Relaxed point defects in CaGdO2 (R-3m)

Each is one defect in a periodic cell, named by the atoms that it adds and removes. Nearby atoms may have rearranged, and its site needn't be the most stable one. Unless it was free, the lattice is the bulk crystal's, which may come from another functional.

One interstitial He atom (Ca12Gd12HeO24, net moment 0.2 μB), relaxed in r2SCAN with the lattice free:
49
Lattice="6.7821 -5.9181 -0.0191 6.7782 1.9499 -5.6875 6.7719 3.9523 5.6982" pbc="T T T"
O 11.858 -2.889 -4.264
O 10.217 -0.038 -4.256
Gd 10.209 -1.992 -2.854
Gd 13.672 -2.016 -2.855
Gd 16.9 -1.976 -2.863
Gd 11.906 0.955 -2.852
Gd 5.199 0.937 -2.775
Gd 8.433 0.989 -2.843
O 6.855 -3.986 -1.424
O 10.2 -3.947 -1.435
O 8.539 -1.023 -1.418
O 11.882 -0.997 -1.442
O 10.244 1.925 -1.41
O 13.568 1.96 -1.423
O 5.109 -0.965 -1.313
O 15.267 -0.981 -1.326
O 6.79 1.976 -1.308
Ca 16.918 0.016 -0.054
Ca 5.13 -2.965 -0.031
Ca 8.508 -2.963 0.014
Ca 11.899 -2.97 -0.009
Ca 0.09 0.021 0
Ca 3.433 -0.011 0.008
Ca 6.83 -0.02 -0.013
Ca 10.189 -0.022 0.015
Ca 13.585 -0.029 -0.01
Ca 8.509 2.936 -0.021
Ca 11.896 2.874 0.003
Ca 15.288 2.938 -0.001
He 11.866 4.928 0.655
O 10.228 -2.01 1.313
O 11.908 0.932 1.311
O 1.75 0.953 1.317
O 13.665 3.863 1.346
O 6.778 -1.964 1.393
O 13.596 -2.002 1.429
O 5.135 0.968 1.437
O 8.483 0.993 1.399
O 15.293 0.958 1.425
O 10.09 3.917 1.442
Gd 8.572 -1.02 2.832
Gd 11.817 -0.969 2.83
Gd 15.292 -0.999 2.831
Gd 10.273 1.934 2.847
Gd 6.823 1.955 2.837
Gd 13.511 1.984 2.846
O 5.161 2.933 4.189
O 8.495 2.972 4.264
O 10.186 0.02 4.36

One interstitial H atom (Ca16Gd16HO32), relaxed in r2SCAN with the lattice free:
65
Lattice="0 7.8559 -5.6572 6.7642 11.8094 0.0353 6.7642 3.9024 -11.3497" pbc="T T T"
H 11.847 20.607 -14.852
Gd 6.788 13.741 -14.181
Gd 8.454 16.661 -14.17
Gd 10.171 19.639 -14.166
Gd 11.847 22.547 -14.16
O 6.757 11.748 -12.78
O 10.163 11.781 -12.677
O 8.453 14.732 -12.72
O 11.847 14.718 -12.672
O 10.156 17.702 -12.738
O 5.083 8.824 -12.604
Ca 5.083 6.848 -11.342
Ca 3.391 9.793 -11.327
Ca 6.775 9.793 -11.327
Ca 5.083 12.748 -11.332
Ca 8.451 12.76 -11.348
Ca 10.137 15.711 -11.341
Ca 8.461 18.653 -11.317
O 6.78 7.811 -9.97
O 5.083 10.775 -9.975
O 6.77 13.721 -9.974
O 10.001 13.827 -9.952
O 8.482 10.788 -9.929
O 11.847 16.648 -9.911
O 8.466 16.687 -9.948
O 10.15 19.621 -9.934
Gd 5.083 8.824 -8.51
Gd 3.431 11.78 -8.507
Gd 6.735 11.78 -8.507
Gd 5.083 14.731 -8.486
Gd 8.395 14.746 -8.5
Gd 6.761 17.673 -8.475
Gd 10.142 17.695 -8.489
Gd 8.476 20.615 -8.478
O 5.083 6.848 -7.065
O 1.713 6.876 -7.063
O 3.38 9.827 -7.051
O 6.787 9.827 -7.051
O 8.484 12.757 -7.076
O 10.173 15.701 -7.087
O 5.083 12.753 -7.027
O 6.768 15.735 -6.984
Ca 1.715 4.904 -5.691
Ca 0.03 7.855 -5.684
Ca 3.404 7.85 -5.673
Ca 6.762 7.85 -5.673
Ca 1.705 10.798 -5.659
Ca 5.083 10.79 -5.662
Ca 3.395 13.732 -5.664
Ca 6.771 13.732 -5.664
Ca 5.083 16.702 -5.628
O 3.396 5.865 -4.317
O 0.166 5.972 -4.295
O 1.7 8.831 -4.291
O 5.083 8.831 -4.296
O 3.383 11.773 -4.281
O 6.783 11.773 -4.281
O 5.083 14.565 -4.278
O 8.448 14.741 -4.236
Gd 1.771 6.89 -2.843
Gd 3.405 9.817 -2.818
Gd 5.083 12.728 -2.821
Gd 6.759 15.737 -2.816
O 0.01 1.99 -1.424
O 1.682 4.902 -1.419

One interstitial F atom (Ca16FGd16O32, net moment 0.9 μB), relaxed in r2SCAN with the lattice free:
65
Lattice="6.796 3.969 5.7051 13.592 0 0 6.796 11.8617 0.0313" pbc="T T T"
Ca 3.403 0.004 0
Ca 6.811 0.004 0
Ca 8.53 2.959 0.022
Ca 11.903 2.977 0.021
Ca 15.276 2.959 0.022
Ca 8.511 8.917 0.024
Ca 15.295 8.917 0.024
Ca 18.699 8.937 0.036
Ca 16.997 11.869 0.05
Ca 20.402 11.869 0.05
F 5.107 4.952 0.667
O 1.691 0.993 1.388
O 5.107 1.006 1.411
O 8.523 0.993 1.388
O 11.903 0.993 1.35
O 10.217 3.94 1.381
O 13.589 3.94 1.381
O 8.496 6.925 1.436
O 11.903 6.949 1.404
O 15.31 6.925 1.436
O 6.803 9.898 1.407
O 10.213 9.877 1.415
O 13.593 9.877 1.415
O 17.003 9.898 1.407
O 7.048 3.819 1.569
O 16.758 3.819 1.569
O 18.699 7.198 1.572
Gd 10.198 7.915 2.834
Gd 13.608 7.915 2.834
Gd 11.903 10.914 2.841
Gd 8.574 4.944 2.873
Gd 11.903 4.942 2.86
Gd 15.232 4.944 2.873
Gd 18.699 4.959 2.879
Gd 16.984 7.978 2.884
Gd 20.414 7.978 2.884
Gd 15.323 10.903 2.873
Gd 18.699 10.931 2.886
Gd 22.075 10.903 2.873
Gd 13.64 13.817 2.9
Gd 17.045 13.838 2.895
Gd 20.353 13.838 2.895
Gd 23.758 13.817 2.9
O 11.903 8.937 3.986
O 8.5 2.998 4.309
O 15.306 2.998 4.309
O 18.699 3.014 4.279
O 6.799 5.954 4.278
O 10.207 6.001 4.344
O 13.599 6.001 4.344
O 17.007 5.954 4.278
O 8.532 8.913 4.336
O 15.274 8.913 4.336
O 18.699 8.909 4.316
O 13.587 11.881 4.356
O 16.989 11.891 4.366
O 20.409 11.891 4.366
O 23.811 11.881 4.356
O 18.699 14.865 4.382
Ca 11.903 6.881 5.708
Ca 13.661 9.95 5.707
Ca 17.012 9.909 5.72
Ca 20.386 9.909 5.72
Ca 23.737 9.95 5.707
Ca 18.699 12.877 5.7

One interstitial C atom (CCa16Gd16O32, net moment 0.5 μB), relaxed in r2SCAN with the lattice free:
65
Lattice="0 7.8682 -5.704 6.8266 11.8028 -0.0008 6.8266 3.9336 -11.4073" pbc="T T T"
C 11.949 18.648 -15.503
O 11.949 20.114 -15.271
Gd 6.836 13.733 -14.268
Gd 11.949 22.423 -14.336
O 6.789 11.711 -12.903
O 10.205 11.795 -12.779
O 8.525 14.721 -12.815
O 11.949 14.761 -12.798
O 10.203 17.656 -12.795
O 5.123 8.818 -12.703
Ca 6.824 9.79 -11.386
Ca 5.123 12.723 -11.412
Ca 8.514 12.76 -11.411
Ca 6.806 15.692 -11.414
Ca 10.209 15.705 -11.419
Ca 8.507 18.639 -11.379
Ca 11.949 18.642 -11.387
Ca 10.247 21.592 -11.387
O 5.123 10.739 -10.083
O 6.829 13.71 -10.057
O 6.831 7.801 -10.031
O 8.485 10.784 -9.974
O 10.036 13.878 -9.97
O 11.949 16.595 -9.969
O 8.533 16.671 -10.022
O 10.241 19.603 -10.032
Gd 1.77 8.786 -8.553
Gd 5.123 8.811 -8.558
Gd 8.475 8.786 -8.553
Gd 3.533 11.769 -8.555
Gd 6.712 11.769 -8.555
Gd 5.123 14.709 -8.567
Gd 8.429 14.741 -8.565
Gd 6.824 17.652 -8.577
Gd 10.236 17.668 -8.565
Gd 10.117 11.725 -8.495
O 10.282 15.646 -7.2
O 5.123 6.804 -7.105
O 1.72 6.853 -7.111
O 3.398 9.794 -7.088
O 6.847 9.794 -7.088
O 8.508 12.756 -7.099
O 6.866 15.729 -7.076
O 5.123 12.771 -7.032
Ca 1.731 4.892 -5.707
Ca 0.036 7.837 -5.715
Ca 3.439 7.824 -5.71
Ca 1.738 10.771 -5.675
Ca 5.123 10.782 -5.722
Ca 3.403 13.728 -5.71
Ca 6.842 13.728 -5.71
O 3.416 5.842 -4.353
O 5.123 8.833 -4.353
O 1.761 2.916 -4.27
O 0.21 6.01 -4.266
O 1.712 8.802 -4.318
O 3.407 11.764 -4.28
O 6.838 11.764 -4.28
Gd 1.816 6.873 -2.861
Gd 3.422 9.783 -2.873
Gd 5.123 12.734 -2.863
Gd 0.128 3.857 -2.791
O 0.043 1.92 -1.387
O 1.738 4.888 -1.395
Ca 5.123 8.834 -0.209
